Relaxed structures: TiAl on InGaAs2(110)

The contact is strained to fit the semiconductor's face, in one or more orientations, and the learned potential PET-MAD chose the terminations. DFT then relaxed each cell, with the semiconductor's middle held.

A periodic cell with two interfaces (Al16As24Ga10In10Ti20), relaxed in r2SCAN:
80
Lattice="4.1541 5.9201 0 -4.1541 5.9201 0 2.072 2.8551 34.844" pbc="T T T"
Ga 0 5.92 1.038
Ga 4.154 5.92 1.038
As -2.077 7.283 1.038
As 2.077 7.283 1.038
In 2.077 2.96 3.116
As 0 4.557 3.116
In 2.077 8.88 3.116
As 0 10.478 3.116
Ga 0 5.92 5.193
Ga 4.154 5.92 5.193
As -2.077 7.283 5.193
As 2.077 7.283 5.193
As 0 4.554 7.225
As 0 10.474 7.225
In 2.077 2.939 7.324
In 2.077 8.86 7.324
Ga -0.001 6.025 9.207
Ga 4.153 6.025 9.207
As -2.078 7.377 9.561
As 2.076 7.377 9.561
As 0 4.159 10.827
As 0 10.079 10.827
Ti -2.077 5.751 11.79
Ti 2.077 5.751 11.79
Ti -2.077 8.737 11.833
Ti 2.077 8.737 11.833
Al 0 7.291 13.197
Al 4.154 7.29 13.197
Al 0 4.368 13.328
Al 0 10.288 13.328
Ti -2.077 5.855 14.575
Ti 2.077 5.855 14.575
Ti -2.077 8.802 14.628
Ti 2.077 8.802 14.628
Al 0 4.386 16.017
Al 0 7.321 15.979
Al 4.154 7.321 15.979
Al 0 10.306 16.017
Ti -2.077 5.865 17.37
Ti 2.077 5.865 17.37
Ti -2.077 8.817 17.374
Ti 2.077 8.817 17.374
Al 0 4.392 18.72
Al 0 10.312 18.72
Al 0 7.329 18.765
Al 4.154 7.329 18.765
Ti -2.077 8.817 20.115
Ti 2.077 8.817 20.115
Ti 2.077 5.875 20.163
Ti 2.077 11.795 20.163
Al 0 4.39 21.398
Al 0 10.31 21.398
Al 0 7.311 21.557
Al 4.154 7.311 21.557
Ti -2.077 8.747 22.943
Ti 2.077 8.747 22.943
Ti 2.077 5.761 22.964
Ti 2.077 11.681 22.964
As 0 4.178 23.867
As 0 10.098 23.867
As -2.076 7.581 25.32
As 2.078 7.581 25.32
In 0.001 6.045 25.728
In 4.155 6.045 25.728
Ga -2.079 8.781 27.539
Ga 2.075 8.781 27.539
As -0.002 10.134 27.597
As 4.152 10.134 27.597
In -0.005 5.815 29.651
As 2.072 7.412 29.651
In -0.005 11.735 29.651
As 2.072 13.333 29.651
Ga -2.082 8.775 31.728
Ga 2.072 8.775 31.728
As -0.005 10.138 31.728
As 4.149 10.138 31.728
In -0.005 5.815 33.805
As 2.072 7.412 33.805
In -0.005 11.735 33.805
As 2.072 13.333 33.805

A periodic cell with two interfaces (Al18As24Ga10In10Ti28), relaxed in r2SCAN:
90
Lattice="0 5.9201 0 -8.3083 0 0 2.7836 1.46 37.108" pbc="T T T"
As -6.231 1.363 1.038
As -2.077 1.363 1.038
Ga -4.154 5.92 1.038
Ga 0 5.92 1.038
In -6.231 2.96 3.116
In -2.077 2.96 3.116
As -4.154 4.557 3.116
As 0 4.557 3.116
As -6.231 1.363 5.193
As -2.077 1.363 5.193
Ga -4.154 5.92 5.193
Ga 0 5.92 5.193
As -4.255 4.415 7.232
As 0.185 4.581 7.316
In -2.014 2.844 7.429
In -6.339 2.352 7.726
Ga -0.484 0.886 8.474
Ti -6.152 5.43 8.908
Ga -2.921 5.679 8.966
As -4.634 1.117 10.039
Ti -0.545 4.416 10.032
As -6.323 3.804 10.683
As -2.851 3.828 10.757
As -0.33 0.907 10.934
Ti -4.535 2.429 12.221
Ti -4.584 5.343 12.172
Ti -7.337 2.44 12.526
Ti -1.719 2.43 12.539
Ti -7.334 5.358 12.559
Ti -1.744 5.373 12.559
Al -5.89 0.936 14.369
Al -3.191 0.937 14.37
Al -5.884 3.895 14.419
Al -3.199 3.889 14.418
Al -0.39 0.944 14.493
Al -0.383 3.888 14.492
Ti -4.543 2.4 16.412
Ti -1.793 2.412 16.42
Ti 1.014 2.415 16.42
Ti -4.543 5.378 16.412
Ti -1.792 5.382 16.411
Ti 1.016 5.377 16.397
Al -5.93 0.928 18.418
Al -3.159 0.933 18.424
Al -0.387 0.928 18.411
Al -5.933 3.896 18.419
Al -3.156 3.897 18.42
Al -0.388 3.9 18.418
Ti -4.567 2.413 20.411
Ti -1.765 2.42 20.436
Ti 0.997 2.397 20.421
Ti -4.556 5.371 20.416
Ti -1.757 5.385 20.417
Ti 0.997 5.374 20.449
Al -3.174 0.94 22.34
Al -5.947 3.873 22.428
Al -3.169 3.908 22.37
Al -0.363 3.885 22.414
Al -5.943 0.926 22.465
Al -0.355 0.942 22.453
Ti -1.872 2.418 24.267
Ti -4.452 5.37 24.34
Ti -1.814 5.464 24.317
Ti -4.512 2.39 24.366
Ti 1.063 5.31 24.518
Ti 0.94 2.378 24.636
As -0.705 3.949 25.928
As -5.658 3.807 26.102
As -3.068 6.92 26.214
As 0.789 6.701 26.629
Ti -3.167 3.802 26.714
Ti -1.049 2.171 27.556
In -5.21 5.865 27.807
In -1.138 5.212 28.473
As -3.359 3.037 29.465
As 0.655 3.016 29.606
Ga -5.462 1.61 29.893
Ga -1.367 1.591 30.093
In -3.448 4.42 31.915
In 0.707 4.42 31.915
As -5.525 6.017 31.915
As -1.37 6.017 31.915
Ga -5.525 1.46 33.992
Ga -1.37 1.46 33.992
As -3.448 2.823 33.992
As 0.707 2.823 33.992
In -3.448 4.42 36.07
In 0.707 4.42 36.07
As -5.525 6.017 36.07
As -1.37 6.017 36.07

A periodic cell with two interfaces (Al37As58Ga28In28Ti48), relaxed in r2SCAN:
199
Lattice="8.3083 0 0 0 11.8402 0 1.7504 5.1363 42.9851" pbc="T T T"
As 2.077 1.363 1.038
As 6.231 1.363 1.038
Ga 4.154 5.92 1.038
Ga 8.308 5.92 1.038
As 2.077 7.283 1.038
As 6.231 7.283 1.038
Ga 4.154 11.84 1.038
Ga 8.308 11.84 1.038
In 2.077 2.96 3.116
In 6.231 2.96 3.116
As 4.154 4.557 3.116
As 8.308 4.557 3.116
In 2.077 8.88 3.116
In 6.231 8.88 3.116
As 4.154 10.477 3.116
As 8.308 10.477 3.116
As 2.077 1.363 5.193
As 6.231 1.363 5.193
Ga 4.154 5.92 5.193
Ga 8.308 5.92 5.193
As 2.077 7.283 5.193
As 6.231 7.283 5.193
Ga 4.154 11.84 5.193
Ga 8.308 11.84 5.193
As 8.309 10.387 7.135
In 6.225 3.041 7.238
As 4.129 10.387 7.202
In 2.077 2.944 7.308
As 4.132 4.645 7.339
As 8.33 4.61 7.299
In 6.225 8.825 7.295
In 2.058 8.774 7.36
As 6.25 1.246 9.204
Ga 4.19 11.755 9.223
Ga 4.021 6.225 9.346
Ga 8.37 6.174 9.269
Ga 8.234 11.566 9.266
As 2.007 12.942 9.319
As 6.264 7.483 9.551
As 2.02 7.616 9.701
In 7.301 9.633 10.94
In 1.901 2.929 11.125
In 6.076 2.942 11.122
As 3.992 4.478 11.094
As 8.151 4.498 11.09
As 4.62 10.779 11.581
In 3.835 8.81 13.227
Ga 3.904 4.807 13.491
Ga 8.068 4.828 13.479
Al 3.91 12.425 13.535
As 1.875 6.638 13.557
As 5.922 6.631 13.579
As 7.832 8.884 13.61
As 1.793 10.806 13.735
As 5.976 2.54 13.764
As 1.874 2.554 13.768
Ga 6.053 10.787 13.77
Ti 8.073 2.761 15.441
Ti 1.829 4.734 15.441
Ti 5.967 4.721 15.434
Ti 8.06 6.77 15.412
Ti 1.801 8.664 15.425
Ti 3.9 2.776 15.513
Ti 3.887 6.687 15.462
Ti 5.907 8.608 15.519
Ti 8.073 10.637 15.55
Ti 3.88 10.602 15.628
Ti 1.852 12.576 15.587
Ti 5.945 12.604 15.607
Al 8.05 4.742 17.446
Al 1.82 2.783 17.487
Al 5.98 2.796 17.491
Al 3.897 4.738 17.479
Al 1.804 6.696 17.488
Al 5.965 6.669 17.492
Al 3.866 8.611 17.5
Al 8.051 8.639 17.491
Al 1.803 10.602 17.528
Al 5.979 10.602 17.502
Al 3.887 12.638 17.524
Al 8.06 12.635 17.459
Ti 5.974 12.621 19.43
Ti 3.891 2.761 19.477
Ti 8.05 2.755 19.469
Ti 1.807 4.727 19.498
Ti 5.979 4.723 19.495
Ti 3.887 6.678 19.503
Ti 8.041 6.682 19.491
Ti 1.809 8.65 19.5
Ti 5.968 8.654 19.478
Ti 3.894 10.632 19.451
Ti 8.039 10.641 19.46
Ti 1.811 12.624 19.457
Al 1.815 2.732 21.494
Al 5.968 2.73 21.49
Al 3.891 4.709 21.493
Al 8.043 4.71 21.494
Al 1.81 6.696 21.491
Al 5.967 6.699 21.489
Al 3.895 8.677 21.489
Al 8.039 8.68 21.482
Al 1.811 10.653 21.483
Al 5.97 10.652 21.484
Al 3.894 12.609 21.485
Al 8.042 12.61 21.487
Ti 1.821 4.73 23.489
Ti 5.962 4.732 23.488
Ti 3.887 6.706 23.48
Ti 8.045 6.707 23.473
Ti 1.803 8.675 23.484
Ti 5.976 8.673 23.492
Ti 3.893 10.63 23.499
Ti 8.041 10.641 23.514
Ti 1.815 12.595 23.526
Ti 5.967 12.595 23.534
Ti 3.895 14.572 23.513
Ti 8.042 14.579 23.497
Al 8.042 4.744 25.46
Al 3.898 4.751 25.467
Al 1.807 6.703 25.477
Al 5.968 6.702 25.472
Al 8.043 8.647 25.508
Al 3.885 8.658 25.487
Al 1.825 10.611 25.503
Al 5.957 10.609 25.505
Al 3.892 12.559 25.516
Al 8.046 12.633 25.516
Al 1.8 14.6 25.461
Al 5.985 14.611 25.467
Ti 1.852 4.733 27.443
Ti 1.818 12.621 27.432
Ti 5.967 12.616 27.436
Ti 3.908 14.613 27.361
Ti 5.936 4.774 27.471
Ti 3.865 6.704 27.486
Ti 8.062 6.666 27.512
Ti 1.769 8.629 27.501
Ti 5.996 8.619 27.494
Ti 8.044 10.626 27.468
Ti 8.036 14.71 27.456
Ti 3.899 10.502 27.552
As 1.744 10.615 29.247
As 1.868 14.589 29.238
As 6.056 10.583 29.268
As 5.89 14.64 29.259
As 8.101 4.876 29.372
As 5.914 6.71 29.382
Ga 1.843 6.674 29.454
As 3.834 8.464 29.457
In 3.903 12.712 29.517
In 8.024 12.754 29.551
In 3.792 4.679 29.827
In 8.068 8.551 30.087
Ga 9.249 5.836 31.748
Ga 1.813 10.927 31.857
Ga 5.984 10.929 31.868
As 3.893 12.247 31.994
As 8.049 12.277 32.025
Ga 4.685 5.672 32.081
In 8.071 7.789 33.318
As 1.735 4.037 33.518
In 3.968 7.824 33.52
As 5.852 15.839 33.608
As 1.843 9.387 33.714
In 3.802 14.224 33.725
In 7.984 14.278 33.706
As 6.024 9.426 33.751
Ga 1.7 5.167 35.745
As 7.952 6.526 35.694
Ga 1.783 11.005 35.682
Ga 5.947 11.034 35.697
As 3.842 12.427 35.684
As 8.012 12.453 35.669
Ga 5.886 5.167 35.777
As 3.798 6.479 35.778
In 3.828 8.096 37.792
In 7.982 8.096 37.792
As 1.75 9.694 37.792
As 5.905 9.694 37.792
In 3.828 14.016 37.792
In 7.982 14.016 37.792
As 1.75 15.614 37.792
As 5.905 15.614 37.792
Ga 1.75 5.136 39.869
Ga 5.905 5.136 39.869
As 3.828 6.499 39.869
As 7.982 6.499 39.869
Ga 1.75 11.056 39.869
Ga 5.905 11.056 39.869
As 3.828 12.419 39.869
As 7.982 12.419 39.869
In 3.828 8.096 41.947
In 7.982 8.096 41.947
As 1.75 9.694 41.947
As 5.905 9.694 41.947
In 3.828 14.016 41.947
In 7.982 14.016 41.947
As 1.75 15.614 41.947
As 5.905 15.614 41.947

A periodic cell with two interfaces (Al40As49Ga23In21Ti43), relaxed in r2SCAN:
176
Lattice="8.3083 0 0 0 11.8402 0 2.2977 -5.8173 37.7485" pbc="T T T"
Ga 4.154 0 1.038
Ga 8.308 0 1.038
As 2.077 1.363 1.038
As 6.231 1.363 1.038
Ga 4.154 5.92 1.038
Ga 8.308 5.92 1.038
As 2.077 7.283 1.038
As 6.231 7.283 1.038
In 2.077 2.96 3.116
In 6.231 2.96 3.116
As 4.154 4.557 3.116
As 8.308 4.557 3.116
In 2.077 8.88 3.116
In 6.231 8.88 3.116
As 4.154 10.478 3.116
As 8.308 10.478 3.116
Ga 4.154 0 5.193
Ga 8.308 0 5.193
As 2.077 1.363 5.193
As 6.231 1.363 5.193
Ga 4.154 5.92 5.193
Ga 8.308 5.92 5.193
As 2.077 7.283 5.193
As 6.231 7.283 5.193
As 8.307 4.539 7.179
As 8.308 10.372 7.158
As 4.153 10.507 7.167
As 4.152 4.56 7.337
In 2.148 8.842 7.323
In 6.157 8.843 7.322
In 2.091 2.926 7.379
In 6.214 2.926 7.379
Ga 8.306 6.297 8.876
Ga 8.307 -0.008 9.127
Ga 4.152 0.173 9.129
As 2.024 1.38 9.565
As 6.281 1.38 9.565
Ga 4.152 5.701 9.581
As 2.181 7.378 9.592
As 6.124 7.38 9.591
As 4.152 9.948 10.457
As 8.306 9.646 10.591
As 8.304 5.086 10.926
Ti 2.197 9.185 11.87
Ti 6.106 9.185 11.872
In 4.152 3.393 11.971
Ti 2.261 5.62 11.957
Ti 6.038 5.625 11.953
Ti 2.075 1.389 12.255
Ti 6.23 1.389 12.255
Al 8.306 7.315 12.319
Al 8.306 -0.584 12.42
Al 8.307 3.248 12.421
Al 4.152 -0.535 12.462
As 4.15 7.377 12.535
Al 4.153 1.425 14.237
Ti 2.108 3.438 14.201
Ti 6.197 3.437 14.203
Al 8.307 5.348 14.206
Ti 2.024 7.338 14.191
Ti 6.278 7.337 14.191
Ti 2.068 -0.674 14.272
Ti 6.236 -0.673 14.27
Al 8.307 1.377 14.259
Al 4.152 5.371 14.251
Al 4.152 9.308 14.304
Al 8.306 9.282 14.256
Al 4.151 -0.569 16.227
Al 8.307 -0.599 16.22
Ti 2.061 1.405 16.201
Ti 6.243 1.405 16.2
Al 4.152 3.377 16.195
Al 8.307 3.394 16.177
Ti 2.08 5.368 16.224
Ti 6.224 5.369 16.225
Al 4.152 7.315 16.229
Al 8.305 7.302 16.216
Ti 2.081 9.262 16.269
Ti 6.222 9.263 16.266
Al 4.152 -2.55 18.202
Al 8.305 -2.55 18.203
Ti 2.074 -0.559 18.198
Ti 6.23 -0.562 18.192
Al 4.153 1.404 18.174
Al 8.307 1.406 18.171
Ti 2.073 3.366 18.182
Ti 6.231 3.365 18.18
Al 4.151 5.339 18.192
Al 8.305 5.335 18.188
Ti 2.061 7.304 18.209
Ti 6.239 7.306 18.209
Ti 2.076 -2.541 20.131
Ti 6.23 -2.535 20.135
Ti 2.075 1.407 20.145
Ti 6.231 1.408 20.141
Ti 2.065 5.323 20.143
Ti 6.236 5.325 20.145
Al 4.154 -0.565 20.173
Al 8.309 -0.564 20.176
Al 4.155 3.361 20.161
Al 8.303 3.357 20.17
Al 4.152 7.312 20.163
Al 8.301 7.315 20.167
Al 4.155 -2.539 22.116
Al 8.306 -2.546 22.125
Ti 2.088 -0.568 22.141
Ti 6.236 -0.559 22.138
Al 4.161 1.39 22.148
Ti 2.088 3.328 22.144
Al 4.149 5.332 22.088
Al 8.282 5.325 22.105
Ti 2.068 7.349 22.12
Ti 6.224 7.352 22.123
Al 8.314 1.404 22.162
Ti 6.226 3.317 22.163
Al 4.173 -0.588 24.023
Al 8.326 -0.585 23.998
Al 4.186 3.366 24.039
Al 4.136 7.289 24.001
Al 8.303 3.368 24.103
Ti 6.231 5.322 24.131
Ti 2.009 5.37 24.06
Al 8.272 7.314 24.057
Ti 2.09 -2.506 24.206
Ti 6.23 -2.503 24.185
Ti 2.104 1.342 24.234
Ti 6.267 1.354 24.337
As 4.121 5.322 25.651
As 4.188 -2.748 25.752
As 8.327 -2.692 25.777
Ga 8.363 5.329 25.933
As 4.164 1.696 26.006
As 8.449 1.691 26.06
Ga 6.355 -0.487 26.215
Ga 2.118 -0.434 26.191
Ti 2.214 3.611 26.2
As 6.594 4.8 28.17
In 4.517 3.163 28.319
In 4.289 -2.768 28.441
In 8.465 -2.748 28.469
As 2.23 -1.169 28.549
In 8.42 2.977 28.501
As 2.24 4.553 28.518
As 6.373 -1.201 28.578
As 4.399 -4.497 30.41
As 8.526 -4.476 30.432
As 4.376 1.551 30.431
Ga 6.489 5.924 30.39
As 8.494 1.421 30.546
Ga 2.304 6.021 30.499
Ga 2.311 0.186 30.555
Ga 6.389 0.165 30.577
In 4.375 -2.857 32.556
In 8.529 -2.857 32.556
As 2.298 -1.26 32.556
As 6.452 -1.26 32.556
In 4.375 3.063 32.556
In 8.529 3.063 32.556
As 2.298 4.66 32.556
As 6.452 4.66 32.556
As 4.375 -4.455 34.633
As 8.529 -4.455 34.633
Ga 2.298 0.103 34.633
Ga 6.452 0.103 34.633
As 4.375 1.465 34.633
As 8.529 1.465 34.633
Ga 2.298 6.023 34.633
Ga 6.452 6.023 34.633
In 4.375 -2.857 36.71
In 8.529 -2.857 36.71
As 2.298 -1.26 36.71
As 6.452 -1.26 36.71
In 4.375 3.063 36.71
In 8.529 3.063 36.71
As 2.298 4.66 36.71
As 6.452 4.66 36.71
